Relaxed structures: Fm-3m TiN(100) on R-3m LiRhO2(10-14)

2 cells of TiN(100) on 1 of LiRhO2(10-14), with [011] along [1-210]; the film is strained by +1.4% and −2.6% in the plane and +0.4% along its normal. The learned potential PET-MAD placed the film on the substrate, for up to three pairs of terminations. DFT then relaxed up to 6 Å on each side of the interface, with the rest of the substrate held and the rest of the film rigid, and the same atoms of each slab alone.

The interface (9 Li, 12 N, 18 O, 9 Rh and 12 Ti atoms), relaxed in r2SCAN+rVV10:
60
Lattice="3.0343 0 0 0 5.8283 0 0 0 43.2" pbc="T T F"
Rh 3.03 1.934 6.846
O 1.513 0.586 6.892
O 1.513 3.357 6.907
Li 3.031 4.983 6.891
O 0 2.118 8.823
Li 1.505 0.556 8.889
Rh 1.516 3.495 8.947
O 0 4.878 9.01
O 1.519 3.695 11.034
Rh 0 5.09 11.048
O 1.519 0.66 11.082
Li 3.021 2.197 11.114
Rh 1.517 0.844 13.139
Li 1.517 3.758 13.139
O 0 5.278 13.091
O 0 2.237 13.187
O 1.517 1.03 15.191
Rh 0 2.424 15.239
Li 0 5.338 15.239
O 1.517 3.817 15.286
Li 1.517 1.089 17.339
O 0 2.61 17.291
Rh 1.517 4.003 17.339
O 0 5.397 17.386
Li 3.032 2.678 19.427
O 1.518 4.204 19.388
Rh 0.001 5.59 19.434
O 1.518 1.155 19.498
Rh 1.518 1.34 21.531
Li 1.516 4.226 21.517
O 0.001 5.777 21.484
O 0.001 2.733 21.562
Li 0.001 5.722 23.528
O 1.518 1.529 23.609
Rh 0.001 2.935 23.646
O 1.518 4.316 23.664
N 0.002 2.897 25.726
N 0.002 5.817 25.7
Ti 1.518 1.392 25.813
Ti 1.519 4.413 25.764
N 1.519 1.454 27.833
N 1.519 4.367 27.832
Ti 0.001 2.919 27.869
Ti 0.001 5.821 27.861
Ti 1.519 1.453 29.924
Ti 1.518 4.372 29.93
N 0.001 2.912 29.966
N 0.001 5.825 29.98
N 1.521 1.454 32.057
Ti 0.001 2.913 32.087
N 1.521 4.369 32.057
Ti 0.001 5.827 32.087
Ti 1.519 1.454 34.171
N 0.004 2.911 34.191
Ti 1.519 4.368 34.171
N 0.004 5.825 34.191
Ti 0.004 2.911 36.178
Ti 0.004 5.825 36.178
N 1.522 1.456 36.366
N 1.522 4.37 36.366

The slab of R-3m LiRhO2(10-14) alone (9 Li, 18 O and 9 Rh atoms), relaxed in r2SCAN+rVV10:
36
Lattice="3.0343 0 0 0 5.8283 0 0 0 30.24" pbc="T T F"
Rh 3.03 1.934 6.728
O 1.513 0.586 6.773
O 1.513 3.357 6.789
Li 3.031 4.983 6.773
O 0 2.118 8.705
Li 1.505 0.556 8.771
Rh 1.516 3.495 8.829
O 0 4.878 8.892
O 1.519 3.695 10.916
Rh 0 5.09 10.93
O 1.519 0.66 10.964
Li 3.021 2.197 10.995
Rh 1.517 0.844 13.021
Li 1.517 3.758 13.021
O 0 5.278 12.973
O 0 2.237 13.068
O 1.517 1.03 15.073
Rh 0 2.424 15.121
Li 0 5.338 15.121
O 1.517 3.817 15.168
Li 1.517 1.089 17.22
O 0 2.61 17.173
Rh 1.517 4.003 17.22
O 0 5.397 17.268
Li 3.03 2.637 19.255
O 1.518 4.189 19.274
Rh 0 5.586 19.319
O 1.518 1.15 19.351
Rh 1.518 1.349 21.439
O 0.001 5.798 21.356
Li 1.51 4.289 21.482
O 0.001 2.717 21.568
O 1.518 1.494 23.463
Rh 0.001 2.936 23.536
O 1.518 4.264 23.509
Li 3.033 5.706 23.473

The strained slab of Fm-3m TiN(100) alone (12 N and 12 Ti atoms), relaxed in r2SCAN+rVV10:
24
Lattice="3.0343 0 0 0 5.8283 0 0 0 24" pbc="T T F"
N 0.002 0.018 6.662
N 0.002 2.932 6.662
Ti 1.52 1.475 6.84
Ti 1.519 4.389 6.84
N 1.52 1.475 8.817
N 1.52 4.389 8.817
Ti 0.002 0.018 8.853
Ti 0.002 2.932 8.854
Ti 1.52 1.475 10.908
Ti 1.52 4.389 10.908
N 0.003 0.018 10.97
N 0.003 2.932 10.97
N 1.521 1.475 13.046
N 1.521 4.389 13.046
Ti 0.002 0.018 13.075
Ti 0.002 2.933 13.075
N 0.004 0.017 15.18
Ti 1.519 1.474 15.16
N 0.004 2.931 15.18
Ti 1.519 4.388 15.16
Ti 0.004 0.017 17.166
Ti 0.004 2.931 17.166
N 1.523 1.476 17.354
N 1.523 4.39 17.354
